Relaxed point defects in LaTe2Li (P3m1)

Each is one defect in a periodic cell, named by the atoms that it adds and removes. Nearby atoms may have rearranged, and its site needn't be the most stable one. Unless it was free, the lattice is the bulk crystal's, which may come from another functional.

One Te vacancy (La12Li12Te23, charge +2), loosely relaxed in r2SCAN+rVV10:
47
Lattice="9.1953 0 -7.5014 -4.5977 7.9634 -7.5014 4.5977 7.9634 7.5014" pbc="T T T"
Li 2.2 6.674 -10.472
Li 6.892 6.675 -10.493
Li 4.597 10.622 -10.158
Te 4.53 5.354 -9.411
Te 2.303 9.312 -9.321
Te 6.877 9.294 -9.317
La 6.722 4.086 -7.613
La 2.265 3.998 -7.356
La 9.199 7.95 -7.361
La -0.012 7.968 -7.364
La 4.571 7.964 -7.316
La 6.914 11.927 -7.317
La 2.305 11.97 -7.324
Te 4.69 2.708 -5.702
Te 6.913 6.52 -5.693
Te 2.256 6.639 -5.66
Te -2.391 6.693 -5.701
Te 9.211 10.582 -5.659
Te -0.11 10.663 -5.696
Te 6.989 14.672 -5.689
Te 4.594 10.624 -5.629
Li 4.625 2.638 -2.995
Li -0.002 2.657 -2.951
Li 11.466 6.619 -2.996
Li 2.301 6.692 -2.975
Li 6.979 6.706 -2.974
Li 0.013 10.524 -2.975
Li 9.142 10.602 -2.973
Li 2.342 14.568 -2.974
Li 4.592 10.62 -2.914
Te 4.666 5.346 -1.921
Te -0.005 13.201 -1.909
Te 2.271 1.345 -1.828
Te -0.005 5.281 -1.83
Te 9.213 5.298 -1.818
Te 2.293 9.282 -1.814
Te 6.905 9.307 -1.814
Te 11.52 9.309 -1.829
Te 4.585 13.277 -1.809
La 2.473 4.086 -0.112
La -0.002 15.719 -0.115
La 4.621 7.982 0.133
La 9.2 7.972 0.14
La 2.302 11.918 0.137
Te 2.29 6.528 1.796
Te 6.912 6.662 1.839
Te 4.596 10.617 1.86

One Te vacancy (La12Li12Te23, charge +1, atomic moments summing to 0.3 μB), loosely relaxed in r2SCAN+rVV10:
47
Lattice="9.1953 0 -7.5014 -4.5977 7.9634 -7.5014 4.5977 7.9634 7.5014" pbc="T T T"
Li 2.27 6.637 -10.461
Li 6.876 6.684 -10.486
Li 4.597 10.621 -10.26
Te 4.608 5.309 -9.347
Te 2.326 9.296 -9.329
Te 6.877 9.322 -9.325
La 6.927 3.965 -7.531
La 2.316 3.982 -7.359
La -0.012 7.971 -7.389
La 9.194 7.958 -7.39
La 4.609 7.944 -7.334
La 2.266 11.946 -7.334
La 6.913 11.968 -7.327
Te 4.705 2.682 -5.7
Te 6.935 6.527 -5.688
Te 2.274 6.637 -5.668
Te -2.374 6.716 -5.701
Te -0.116 10.638 -5.692
Te 9.201 10.595 -5.666
Te 6.971 14.693 -5.687
Te 4.591 10.621 -5.646
Li -0.003 2.658 -2.953
Li 4.638 2.651 -2.984
Li 11.466 6.602 -2.984
Li 2.319 6.696 -2.963
Li 6.906 6.661 -2.959
Li 0.009 10.6 -2.963
Li 9.132 10.612 -2.962
Li 2.337 14.553 -2.962
Li 4.595 10.618 -2.924
Te 2.326 1.314 -1.918
Te -0.002 5.347 -1.918
Te 11.466 9.277 -1.911
Te 4.591 5.306 -1.849
Te 9.182 5.285 -1.824
Te 2.296 9.313 -1.815
Te 6.879 9.287 -1.811
Te -0.008 13.287 -1.841
Te 4.612 13.261 -1.811
La 0.005 0.034 -0.028
La 2.278 3.967 -0.038
La 4.582 7.948 0.137
La 9.199 7.971 0.111
La 2.287 11.966 0.144
Te 2.259 6.529 1.799
Te 6.904 6.651 1.836
Te 4.597 10.616 1.839

One Li vacancy (La12Li11Te24, charge -1), loosely relaxed in r2SCAN+rVV10:
47
Lattice="9.1953 0 -7.5014 -4.5977 7.9634 -7.5014 4.5977 7.9634 7.5014" pbc="T T T"
La 4.595 7.996 -14.856
Li 2.29 6.646 -10.468
Li 6.904 6.659 -10.443
Te 4.601 5.297 -9.362
Te 2.252 9.26 -9.343
Te 6.946 9.266 -9.334
La 4.601 7.992 -7.478
La 2.326 11.928 -7.481
La 6.87 11.928 -7.478
La 2.309 3.995 -7.393
La 6.931 3.972 -7.355
La 0.01 7.969 -7.378
La 9.18 7.97 -7.376
Te 4.584 2.663 -5.668
Te -2.304 6.618 -5.666
Te 2.331 6.646 -5.689
Te 6.865 6.653 -5.684
Te 0.037 10.631 -5.689
Te 4.598 10.619 -5.712
Te 9.165 10.641 -5.689
Te 6.895 14.556 -5.69
Te 9.194 2.65 -5.615
Li 2.296 6.634 -2.966
Li 6.926 6.652 -2.961
Li -0.005 10.586 -2.97
Li 4.597 10.618 -2.98
Li 9.198 10.614 -2.967
Li 2.299 14.6 -2.966
Li 4.603 2.632 -2.946
Li -0.001 2.657 -2.939
Li 11.479 6.636 -2.942
Te 4.588 5.312 -1.863
Te 0.006 13.281 -1.861
Te 2.297 1.318 -1.848
Te 0.009 5.315 -1.843
Te 9.197 5.366 -1.834
Te 2.312 9.287 -1.843
Te 6.893 9.304 -1.841
Te 11.489 9.3 -1.842
Te 4.59 13.263 -1.842
La 2.274 3.956 0.143
La 4.607 7.947 0.108
La 9.197 7.949 0.125
La 2.281 11.946 0.111
Te 2.31 6.638 1.836
Te 6.892 6.6 1.813
Te 4.596 10.614 1.829

One La vacancy (La11Li12Te24, charge -3), loosely relaxed in r2SCAN+rVV10:
47
Lattice="9.1953 0 -7.5014 -4.5977 7.9634 -7.5014 4.5977 7.9634 7.5014" pbc="T T T"
Li 2.279 6.649 -10.505
Li 6.891 6.603 -10.502
Li 4.624 10.62 -10.507
Te 4.57 5.315 -9.341
Te 2.323 9.312 -9.337
Te 6.905 9.254 -9.343
La 6.961 3.87 -7.394
La 2.276 3.995 -7.387
La 9.196 7.931 -7.387
La -0.124 7.965 -7.391
La 4.601 7.957 -7.413
La 2.324 11.965 -7.384
La 6.96 12.049 -7.402
Te 4.573 2.683 -5.686
Te 9.193 2.692 -5.673
Te -2.258 6.615 -5.669
Te 2.305 6.65 -5.697
Te 6.879 6.62 -5.7
Te 0.052 10.616 -5.686
Te 4.613 10.604 -5.701
Te 9.173 10.574 -5.685
Te 6.853 14.563 -5.672
Li 4.628 2.664 -2.958
Li 2.311 6.611 -2.966
Li 6.914 6.657 -2.969
Li -0.009 10.588 -2.96
Li 4.569 10.623 -2.967
Li 9.171 10.631 -2.958
Li 0.006 2.518 -2.892
Li 11.62 6.709 -2.893
Li 2.178 14.669 -2.894
Te 2.425 1.4 -1.913
Te 0.016 5.29 -1.859
Te 9.203 5.325 -1.866
Te 11.373 9.363 -1.92
Te 0 13.13 -1.918
Te 4.577 13.273 -1.86
Te 4.628 5.328 -1.838
Te 2.303 9.258 -1.839
Te 6.863 9.306 -1.842
La 2.25 3.869 0.138
La 4.602 7.96 0.134
La 9.325 7.968 0.127
La 2.227 12.049 0.134
Te 2.307 6.634 1.828
Te 6.903 6.647 1.824
Te 4.587 10.614 1.827

One La vacancy (La11Li12Te24, charge -2, atomic moments summing to 0.6 μB), relaxed in r2SCAN+rVV10:
47
Lattice="9.1953 0 -7.5014 -4.5977 7.9634 -7.5014 4.5977 7.9634 7.5014" pbc="T T T"
Li 6.865 6.633 -10.484
Li 2.288 6.65 -10.513
Li 4.633 10.598 -10.484
Te 4.58 5.313 -9.321
Te 2.334 9.302 -9.323
Te 6.896 9.263 -9.309
La 6.943 3.853 -7.427
La 2.273 3.981 -7.397
La 9.189 7.937 -7.391
La -0.089 7.998 -7.449
La 4.606 7.953 -7.38
La 2.331 11.964 -7.385
La 6.959 12.05 -7.377
Te 9.247 2.495 -5.705
Te 4.584 2.682 -5.686
Te 6.902 6.563 -5.689
Te 2.244 6.657 -5.693
Te -2.416 6.759 -5.705
Te 0.032 10.623 -5.687
Te 4.627 10.615 -5.679
Te 9.196 10.585 -5.676
Te 6.958 14.632 -5.701
Li 4.643 2.671 -2.965
Li 2.317 6.621 -2.96
Li 6.913 6.661 -2.954
Li -0.009 10.593 -2.956
Li 4.578 10.613 -2.952
Li 0.004 2.502 -2.91
Li 11.621 6.701 -2.902
Li 9.172 10.626 -2.95
Li 2.176 14.673 -2.905
Te 2.409 1.393 -1.935
Te 0.002 5.29 -1.866
Te 9.21 5.315 -1.856
Te 11.404 9.333 -1.907
Te 0.004 13.169 -1.904
Te 4.573 13.276 -1.852
Te 4.624 5.335 -1.822
Te 2.301 9.271 -1.819
Te 6.866 9.293 -1.811
La 2.289 3.885 0.073
La 9.317 7.962 0.136
La 2.207 12.035 0.086
La 4.597 7.967 0.151
Te 2.286 6.569 1.822
Te 6.921 6.654 1.832
Te 4.54 10.665 1.822

One interstitial Te atom (La12Li12Te25, charge -2), relaxed in r2SCAN+rVV10:
49
Lattice="9.1953 0 -7.5014 -4.5977 7.9634 -7.5014 4.5977 7.9634 7.5014" pbc="T T T"
La 4.59 8.074 -14.51
Li 6.747 6.429 -10.472
Li 2.331 6.537 -10.392
Li 4.454 10.517 -10.365
Te 2.236 9.147 -9.255
Te 4.507 5.191 -9.161
Te 6.316 8.866 -9.24
La 7.058 11.792 -7.691
La -0.084 7.859 -7.383
La 2.365 11.806 -7.41
La 2.226 3.87 -7.279
La 6.863 4.029 -7.252
La 4.492 7.839 -7.001
Te -0.024 10.538 -5.835
Te -2.305 6.41 -5.69
Te 4.722 10.661 -5.666
Te 7.073 6.703 -5.614
Te 9.205 10.537 -5.649
Te 6.915 14.379 -5.611
Te 4.575 2.599 -5.535
Te 9.239 2.886 -5.529
Te 2.044 6.466 -5.529
Li -0.098 12.814 -4.258
Li 4.8 10.507 -2.959
Li -0.074 2.581 -2.912
Li 2.4 6.451 -2.874
Li 6.913 6.617 -2.903
Li 11.335 6.869 -2.893
Li 9.195 10.579 -2.899
Li 4.606 2.599 -2.8
Li 2.397 14.744 -2.824
Te -0.026 10.607 -2.229
Te 2.265 1.375 -1.766
Te -0.048 5.249 -1.847
Te 4.698 5.241 -1.772
Te 9.196 5.292 -1.821
Te 2.868 8.912 -1.795
Te 4.614 13.195 -1.843
Te -0.04 13.98 -1.751
Te 7.011 9.188 -1.67
Te 11.447 9.361 -1.62
La -0.001 8.123 -0.248
La 2.122 11.789 -0.215
La 2.298 4.009 0.062
La 9.252 7.874 0.276
La 4.711 7.878 0.408
Te 2.267 6.576 1.905
Te 4.429 10.628 1.865
Te 7.012 6.367 2.013

One interstitial Te atom (La12Li12Te25, charge -1, atomic moments summing to 0.6 μB), loosely relaxed in r2SCAN+rVV10:
49
Lattice="9.1953 0 -7.5014 -4.5977 7.9634 -7.5014 4.5977 7.9634 7.5014" pbc="T T T"
La 4.579 8.003 -14.642
Li 6.77 6.465 -10.471
Li 2.304 6.553 -10.418
Li 4.383 10.575 -10.399
Te 6.335 8.963 -9.288
Te 2.215 9.169 -9.259
Te 4.516 5.227 -9.178
La 7.068 11.749 -7.65
La 2.353 11.829 -7.411
La 2.237 3.912 -7.256
La 6.861 4.011 -7.261
La -0.083 7.883 -7.341
La 4.493 7.857 -7.09
Te -0.019 10.601 -5.779
Te -2.33 6.423 -5.697
Te 4.713 10.661 -5.676
Te 9.221 2.772 -5.575
Te 6.973 6.657 -5.582
Te 9.194 10.546 -5.588
Te 6.923 14.362 -5.648
Te 4.575 2.593 -5.539
Te 2.098 6.531 -5.529
Li 4.897 10.61 -2.973
Li -0.073 2.605 -2.896
Li 2.366 6.495 -2.863
Li 6.915 6.629 -2.872
Li 11.337 6.823 -2.862
Li 9.197 10.598 -2.86
Li 4.584 2.621 -2.813
Li 2.394 14.71 -2.804
Te 0.039 10.175 -2.187
Te 2.257 1.35 -1.769
Te -0.045 5.268 -1.817
Te 4.664 5.276 -1.753
Te 9.198 5.283 -1.803
Te 2.892 9.017 -1.822
Te 4.605 13.215 -1.803
Te -0.042 13.781 -1.815
Te 7.01 9.213 -1.661
Te 11.45 9.335 -1.654
La 2.126 11.769 -0.141
La 0.007 7.992 -0.009
La 2.278 3.977 0.073
La 9.254 7.873 0.272
La 4.707 7.911 0.352
Te 2.307 6.567 1.924
Te 4.434 10.636 1.882
Te 6.973 6.418 2.004
Li 4.585 5.089 3.011

One interstitial La atom (La13Li12Te24, charge +3), relaxed in r2SCAN+rVV10:
49
Lattice="9.1953 0 -7.5014 -4.5977 7.9634 -7.5014 4.5977 7.9634 7.5014" pbc="T T T"
La 4.93 8.174 -11.229
Li 2.02 6.526 -10.451
Te 4.573 5.462 -9.347
Te 2.464 9.276 -9.333
Te 6.948 9.302 -9.108
La 6.948 4.046 -7.558
La 0.079 7.993 -7.394
La 9.287 7.934 -7.307
La 2.391 12.013 -7.296
La 6.931 12.019 -7.34
La 2.311 4.038 -7.243
La 4.695 7.995 -7.028
Te 9.242 2.619 -5.758
Te -2.352 6.669 -5.752
Te 0.056 10.612 -5.682
Te 4.772 2.795 -5.639
Te 2.271 6.688 -5.568
Te 9.27 10.677 -5.65
Te 7.126 14.782 -5.63
Te 7.047 6.48 -5.525
Te 4.694 10.734 -5.549
Li -1.864 4.57 -3.953
Li 7.683 4.03 -3.864
Li 11.41 6.645 -2.983
Li 0.012 10.524 -2.974
Li 9.046 10.657 -2.957
Li 2.372 14.539 -2.969
Li 0.249 2.63 -2.943
Li 4.64 2.682 -2.939
Li 2.399 6.617 -2.877
Li 4.623 10.604 -2.858
Li 6.946 6.888 -2.809
Te 11.492 9.392 -1.981
Te -0.034 13.248 -1.956
Te 2.437 1.311 -1.902
Te 0.083 5.299 -1.877
Te 4.738 5.347 -1.812
Te 9.21 5.41 -1.761
Te 2.331 9.241 -1.813
Te 4.599 13.247 -1.76
Te 6.917 9.402 -1.688
La 2.246 11.915 -0.053
La 2.429 3.992 0.046
La 4.633 8.002 0.221
La 9.254 8.079 0.161
Te 2.371 6.554 1.846
Te 7.002 6.727 1.865
Te 4.476 10.752 1.892
La 4.617 7.986 7.226

One interstitial La atom (La13Li12Te24, charge +2, atomic moments summing to 0.5 μB), relaxed in r2SCAN+rVV10:
49
Lattice="9.1953 0 -7.5014 -4.5977 7.9634 -7.5014 4.5977 7.9634 7.5014" pbc="T T T"
La 4.867 8.134 -11.273
Li 2.022 6.51 -10.427
Te 4.57 5.397 -9.372
Te 2.41 9.294 -9.352
Te 6.995 9.33 -9.201
La 6.954 4.035 -7.545
La 0.083 7.99 -7.381
La 6.932 11.998 -7.374
La 9.256 7.95 -7.336
La 2.396 11.998 -7.313
La 2.319 4.045 -7.246
La 4.703 8.002 -7.222
Te 9.24 2.697 -5.709
Te -2.281 6.632 -5.7
Te 0.054 10.624 -5.674
Te 4.765 2.782 -5.628
Te 7.003 6.517 -5.555
Te 2.336 6.708 -5.597
Te 4.69 10.687 -5.591
Te 9.26 10.674 -5.641
Te 7.058 14.724 -5.603
Li 7.675 4.079 -3.871
Li -1.852 4.547 -3.931
Li 11.452 6.66 -2.97
Li 0.042 10.573 -2.959
Li 2.345 14.567 -2.952
Li 0.234 2.588 -2.916
Li 4.625 2.678 -2.919
Li 2.395 6.629 -2.9
Li 4.627 10.603 -2.888
Li 9.074 10.627 -2.939
Li 6.929 6.896 -2.83
Te 2.431 1.314 -1.872
Te 0.083 5.294 -1.882
Te 11.511 9.37 -1.947
Te -0.016 13.283 -1.921
Te 4.728 5.356 -1.813
Te 9.207 5.42 -1.783
Te 2.345 9.255 -1.81
Te 4.594 13.243 -1.759
Te 6.915 9.396 -1.685
La 0.048 0.039 -0.094
La 2.249 11.935 -0.029
La 2.413 3.993 0.054
La 4.632 8.003 0.224
La 9.261 8.065 0.163
Te 2.349 6.58 1.841
Te 6.995 6.702 1.865
Te 4.496 10.74 1.905

Te in place of one Li atom (La12Li11Te25, charge +1), loosely relaxed in r2SCAN+rVV10:
48
Lattice="9.1953 0 -7.5014 -4.5977 7.9634 -7.5014 4.5977 7.9634 7.5014" pbc="T T T"
Te 4.609 9.58 -10.855
Li 2.231 6.565 -10.456
Li 6.904 6.595 -10.435
Te 4.549 5.352 -9.367
Te 2.16 9.195 -9.26
Te 7.047 9.214 -9.241
La 6.794 4.015 -7.537
La 2.27 3.966 -7.378
La 2.345 12 -7.384
La 6.869 11.998 -7.379
La 9.167 15.891 -7.437
La 9.314 7.848 -7.265
La -0.107 7.873 -7.298
La 4.587 7.893 -7.245
Te 9.215 2.805 -5.94
Te 4.629 2.712 -5.684
Te 6.919 6.56 -5.665
Te 0.018 10.59 -5.712
Te 4.593 10.607 -5.667
Te 9.141 10.572 -5.702
Te 6.892 14.634 -5.661
Te -2.381 6.574 -5.644
Te 2.247 6.609 -5.641
Li 0.02 2.626 -2.955
Li 4.542 2.684 -3.003
Li 9.176 10.619 -2.989
Li 0.093 10.658 -3.002
Li 2.293 14.566 -2.955
Li 2.313 6.634 -2.941
Li 11.454 6.628 -2.94
Li 6.977 6.665 -2.946
Li 4.571 10.6 -2.944
Te 2.324 1.284 -1.852
Te 4.673 5.331 -1.907
Te 6.894 9.319 -1.86
Te 11.493 9.295 -1.883
Te -0.019 13.266 -1.854
Te 0.036 5.276 -1.833
Te 9.202 5.372 -1.791
Te 2.281 9.248 -1.822
Te 4.554 13.234 -1.815
La 2.461 3.997 -0.033
La 4.64 7.97 0.097
La 9.194 7.997 0.109
La 2.253 11.889 0.113
Te 2.414 6.539 1.841
Te 6.91 6.654 1.84
Te 4.574 10.603 1.833

Te in place of one Li atom (La12Li11Te25, charge +3), loosely relaxed in r2SCAN+rVV10:
48
Lattice="9.1953 0 -7.5014 -4.5977 7.9634 -7.5014 4.5977 7.9634 7.5014" pbc="T T T"
Te 4.592 8.289 -11.463
Li 2.05 6.456 -10.382
Li 7.128 6.459 -10.351
Te 2.383 9.216 -9.397
Te 6.826 9.21 -9.388
Te 4.581 5.425 -9.346
La 6.868 11.967 -7.506
La 6.8 4.008 -7.42
La 0.025 7.977 -7.417
La 2.411 12.03 -7.436
La 2.225 4.006 -7.316
La 9.24 7.899 -7.318
La 4.592 7.977 -7.138
Te 4.587 2.728 -5.664
Te 0.15 10.595 -5.724
Te 9.057 10.602 -5.716
Te 6.943 6.559 -5.621
Te 2.189 6.655 -5.607
Te -2.422 6.792 -5.575
Te 4.665 10.741 -5.642
Te 7.022 14.745 -5.601
Te 9.212 2.674 -5.505
Li 0.048 2.688 -2.975
Li 4.669 2.725 -2.982
Li 11.451 6.684 -2.979
Li 0.018 10.583 -3.015
Li 9.113 10.68 -3.001
Li 2.304 14.578 -2.997
Li 2.341 6.635 -2.896
Li 6.947 6.723 -2.909
Li 4.519 10.602 -2.92
Te 2.364 1.348 -1.896
Te 11.472 9.373 -1.91
Te -0.013 13.278 -1.903
Te 4.655 5.337 -1.833
Te 9.245 5.426 -1.809
Te 2.258 9.29 -1.783
Te 6.869 9.369 -1.809
Te 0.078 5.211 -1.709
Te 4.474 13.243 -1.738
La 2.494 3.986 0.098
La 9.151 8.076 0.079
La 2.182 11.887 0.141
La 4.607 7.987 0.156
Te 2.324 6.573 1.835
Te 6.953 6.664 1.818
Te 4.504 10.668 1.851
La 4.586 8.014 7.278

Te in place of one Li atom (La12Li11Te25, charge -1), loosely relaxed in r2SCAN+rVV10:
48
Lattice="9.1953 0 -7.5014 -4.5977 7.9634 -7.5014 4.5977 7.9634 7.5014" pbc="T T T"
Li 6.897 6.194 -10.591
Li 2.187 6.599 -10.464
Te 5.529 10.873 -9.804
Te 7.369 8.724 -9.543
Te 4.532 5.296 -9.402
Te 2.01 9.194 -9.42
La 4.642 8.176 -7.749
La 2.374 11.892 -7.571
La 9.142 0.018 -7.445
La 6.868 4.037 -7.416
La 2.273 4.075 -7.362
La -0.024 7.949 -7.338
La 6.903 11.985 -7.299
La 9.295 7.872 -7.183
Te 9.112 2.653 -5.819
Te 6.756 6.732 -5.765
Te 2.422 6.766 -5.777
Te -2.393 6.608 -5.72
Te 0.08 10.65 -5.714
Te 4.572 10.597 -5.665
Te 6.866 14.649 -5.665
Te 4.56 2.776 -5.649
Te 9.19 10.601 -5.642
Li 6.661 6.799 -3.055
Li 2.296 6.653 -3.031
Li 0.11 10.578 -2.995
Li 2.261 14.574 -2.965
Li -0.02 2.643 -2.916
Li 4.478 2.672 -2.949
Li 11.448 6.678 -2.89
Li 4.561 10.609 -2.943
Li 9.121 10.616 -2.932
Te 2.256 1.289 -1.868
Te 8.993 5.711 -1.885
Te 11.422 9.331 -1.859
Te 0.057 5.287 -1.826
Te 4.556 5.325 -1.846
Te 2.33 9.243 -1.769
Te 6.846 9.363 -1.786
Te -0.033 13.239 -1.848
Te 4.54 13.247 -1.831
La 2.299 3.915 0.111
La 2.265 11.924 0.105
La 4.624 7.935 0.162
La 9.156 8.057 0.218
Te 6.901 6.53 1.818
Te 2.405 6.522 1.916
Te 4.588 10.63 1.851

Te in place of one Li atom (La12Li11Te25, charge -3), relaxed in r2SCAN+rVV10:
48
Lattice="9.1953 0 -7.5014 -4.5977 7.9634 -7.5014 4.5977 7.9634 7.5014" pbc="T T T"
La 4.521 7.951 -14.922
Li 2.175 6.476 -10.545
Li 7.005 6.521 -10.428
Te 4.592 10.614 -9.78
Te 4.574 5.294 -9.416
Te 1.704 8.92 -9.36
Te 7.509 8.968 -9.339
La 4.589 8.172 -7.805
La 6.711 11.836 -7.804
La 2.277 4.069 -7.367
La 6.925 4.061 -7.423
La -0.104 7.903 -7.12
La 9.3 7.905 -7.102
Te 9.193 2.658 -5.846
Te 6.91 14.418 -5.756
Te 2.425 6.727 -5.698
Te 6.739 6.723 -5.745
Te 4.588 10.613 -5.721
Te 0.148 10.7 -5.748
Te 9.045 10.695 -5.702
Te 4.606 2.907 -5.611
Te -2.52 6.518 -5.599
Li 2.306 6.671 -2.976
Li 6.822 6.818 -3.037
Li 0.195 10.588 -3.036
Li 4.599 10.616 -2.984
Li 9.166 10.61 -2.98
Li 2.318 14.573 -2.981
Li 4.43 2.621 -2.938
Li 0 2.663 -2.876
Li 11.552 6.797 -2.932
Te 4.591 5.336 -1.913
Te 9.174 6 -1.86
Te 0.026 13.263 -1.908
Te 2.227 1.259 -1.825
Te 0.097 5.295 -1.818
Te 2.407 9.247 -1.757
Te 6.89 9.401 -1.762
Te 11.472 9.395 -1.825
Te 4.508 13.204 -1.763
La 7.077 3.875 -0.308
La 2.351 3.919 0.079
La 4.69 7.937 0.134
La 2.235 11.886 0.136
La 9.205 8.078 0.386
Te 6.916 6.468 1.8
Te 2.52 6.499 1.893
Te 4.597 10.616 1.87

Te in place of one Li atom (La12Li11Te25, charge +2, atomic moments summing to 0.6 μB), loosely relaxed in r2SCAN+rVV10:
48
Lattice="9.1953 0 -7.5014 -4.5977 7.9634 -7.5014 4.5977 7.9634 7.5014" pbc="T T T"
Te 4.668 8.365 -11.631
Li 2.092 6.503 -10.464
Li 7.115 6.582 -10.27
Te 4.586 5.394 -9.373
Te 2.358 9.22 -9.435
Te 7.027 9.215 -9.224
La 0.051 8.004 -7.45
La 6.857 11.925 -7.508
La 2.392 11.997 -7.47
La 6.793 4.002 -7.444
La 2.243 4.018 -7.344
La 4.631 7.979 -7.262
La 9.254 7.923 -7.217
Te 4.578 2.678 -5.692
Te 0.127 10.596 -5.704
Te 4.625 10.681 -5.664
Te 9.107 10.67 -5.654
Te 6.817 14.579 -5.714
Te 6.905 6.536 -5.623
Te 2.235 6.674 -5.642
Te 9.236 2.797 -5.493
Te -2.356 6.823 -5.537
Li 4.625 2.693 -2.998
Li 0.033 10.575 -2.961
Li 9.123 10.674 -2.965
Li 2.28 14.604 -2.987
Li 0.034 2.688 -2.943
Li 2.312 6.658 -2.912
Li 6.923 6.702 -2.919
Li 11.453 6.659 -2.943
Li 4.514 10.616 -2.938
Te 4.632 5.341 -1.853
Te 9.212 5.374 -1.875
Te 11.473 9.348 -1.901
Te 0 13.3 -1.859
Te 2.303 1.325 -1.838
Te 6.842 9.368 -1.841
Te 4.492 13.267 -1.762
Te 0.071 5.244 -1.691
Te 2.278 9.298 -1.743
La 13.7 7.991 -0.075
La 9.123 8.009 0.033
La 2.486 3.989 0.085
La 2.208 11.915 0.149
La 4.621 7.986 0.163
Te 6.937 6.625 1.809
Te 2.386 6.548 1.877
Te 4.535 10.683 1.862

Te in place of one Li atom (La12Li11Te25, charge -2, atomic moments summing to 0.6 μB), relaxed in r2SCAN+rVV10:
48
Lattice="9.1953 0 -7.5014 -4.5977 7.9634 -7.5014 4.5977 7.9634 7.5014" pbc="T T T"
La 4.526 7.956 -14.928
Li 6.979 6.448 -10.459
Li 2.175 6.521 -10.517
Te 4.933 10.622 -9.797
Te 4.56 5.31 -9.408
Te 7.447 8.946 -9.382
Te 1.822 9.033 -9.383
La 4.601 8.148 -7.738
La 2.479 11.843 -7.747
La 6.797 11.879 -7.643
La 2.273 4.066 -7.363
La 6.9 4.051 -7.431
La -0.087 7.923 -7.206
La 9.295 7.89 -7.137
Te 9.17 2.662 -5.849
Te 0.147 10.694 -5.755
Te 2.41 6.743 -5.714
Te 6.744 6.715 -5.745
Te 4.587 10.607 -5.687
Te 9.085 10.667 -5.68
Te 6.888 14.481 -5.727
Te 4.592 2.853 -5.627
Te -2.48 6.557 -5.629
Li 2.313 6.66 -2.984
Li 6.763 6.833 -3.038
Li 0.188 10.612 -3.043
Li 4.58 10.622 -2.96
Li 9.152 10.622 -2.961
Li 2.3 14.575 -2.988
Li 4.43 2.632 -2.943
Li -0.014 2.654 -2.889
Li 11.504 6.754 -2.921
Te 4.595 5.324 -1.892
Te 9.092 5.886 -1.878
Te 0.007 13.262 -1.894
Te 2.232 1.268 -1.838
Te 0.082 5.297 -1.821
Te 2.362 9.247 -1.757
Te 6.871 9.396 -1.771
Te 11.447 9.361 -1.833
Te 4.515 13.229 -1.78
La 2.345 3.922 0.08
La 4.672 7.93 0.139
La 2.245 11.902 0.137
La 9.182 8.064 0.313
Te 6.912 6.461 1.789
Te 2.476 6.508 1.899
Te 4.593 10.613 1.866

Te in place of one La atom (La11Li12Te25, charge +1), loosely relaxed in r2SCAN+rVV10:
48
Lattice="9.1953 0 -7.5014 -4.5977 7.9634 -7.5014 4.5977 7.9634 7.5014" pbc="T T T"
Te 4.588 7.968 -14.602
Li 2.34 6.682 -10.416
Li 6.825 6.658 -10.421
Li 4.603 10.547 -10.423
Te 4.565 5.323 -9.337
Te 2.315 9.304 -9.335
Te 6.886 9.267 -9.334
La 6.853 3.953 -7.471
La -0.019 8.009 -7.464
La 6.941 11.931 -7.466
La 2.274 3.993 -7.37
La 9.19 7.931 -7.375
La 2.302 11.971 -7.385
La 4.592 7.952 -7.316
Te 9.186 2.493 -5.711
Te 4.59 2.629 -5.704
Te 6.909 6.553 -5.677
Te -2.452 6.717 -5.707
Te 2.214 6.657 -5.673
Te -0.019 10.627 -5.703
Te 9.204 10.62 -5.701
Te 4.643 10.681 -5.68
Te 7.032 14.677 -5.707
Li -0.005 2.616 -2.953
Li 4.587 2.656 -2.977
Li 2.3 6.634 -2.959
Li 6.888 6.644 -2.961
Li 11.519 6.646 -2.962
Li -0.001 10.612 -2.976
Li 4.579 10.612 -2.961
Li 9.15 10.629 -2.978
Li 2.267 14.615 -2.963
Te -0.03 5.313 -1.885
Te 4.607 5.318 -1.852
Te 9.201 5.29 -1.881
Te 4.605 13.288 -1.876
Te 2.227 1.288 -1.808
Te 11.552 9.245 -1.805
Te 2.292 9.269 -1.843
Te 6.866 9.3 -1.844
Te -0.004 13.347 -1.809
La 2.316 3.961 0.015
La 9.188 7.988 0.018
La 2.255 11.936 0.02
La 4.59 7.952 0.15
Te 2.277 6.556 1.817
Te 6.964 6.661 1.812
Te 4.532 10.658 1.826

Te in place of one La atom (La11Li12Te25, charge -1), loosely relaxed in r2SCAN+rVV10:
48
Lattice="9.1953 0 -7.5014 -4.5977 7.9634 -7.5014 4.5977 7.9634 7.5014" pbc="T T T"
Li 6.818 6.678 -10.385
Li 4.653 10.677 -10.441
Li 2.365 6.706 -10.192
Te 4.596 5.339 -9.277
Te 2.312 9.335 -9.321
Te 6.887 9.3 -9.309
La -0.132 8.028 -7.51
La 7.116 12.176 -7.514
La 2.262 4.024 -7.365
La 9.197 7.967 -7.388
La 2.356 11.999 -7.409
La 6.962 3.943 -7.316
La 4.603 8.028 -7.325
Te 8.815 15.181 -6.814
Te 0.04 10.608 -5.793
Te 4.74 10.748 -5.766
Te 4.556 2.683 -5.668
Te -2.493 6.544 -5.671
Te 2.168 6.713 -5.704
Te 6.887 6.69 -5.656
Te 9.227 10.661 -5.713
Te 9.228 2.866 -5.587
Te 6.589 14.508 -5.359
Li 0.011 10.304 -3.113
Li 4.595 10.62 -3.056
Li 2.329 6.551 -2.976
Li 11.683 6.665 -2.99
Li 9.255 10.635 -2.959
Li 2.158 14.662 -2.958
Li -0.017 2.58 -2.944
Li 4.551 2.654 -2.93
Li 6.931 6.665 -2.95
Te 0.083 12.89 -2.317
Te 2.28 1.35 -1.864
Te -0.045 5.333 -1.895
Te 9.269 5.403 -1.855
Te 2.346 9.188 -1.903
Te 6.886 9.355 -1.87
Te 4.599 13.302 -1.904
Te 4.642 5.33 -1.843
Te 11.508 9.277 -1.784
La 2.218 11.93 -0.119
La 9.191 8.075 0.017
La 2.239 3.939 0.098
La 4.615 7.97 0.119
Te 2.321 6.677 1.792
Te 6.978 6.69 1.805
Te 4.499 10.69 1.77
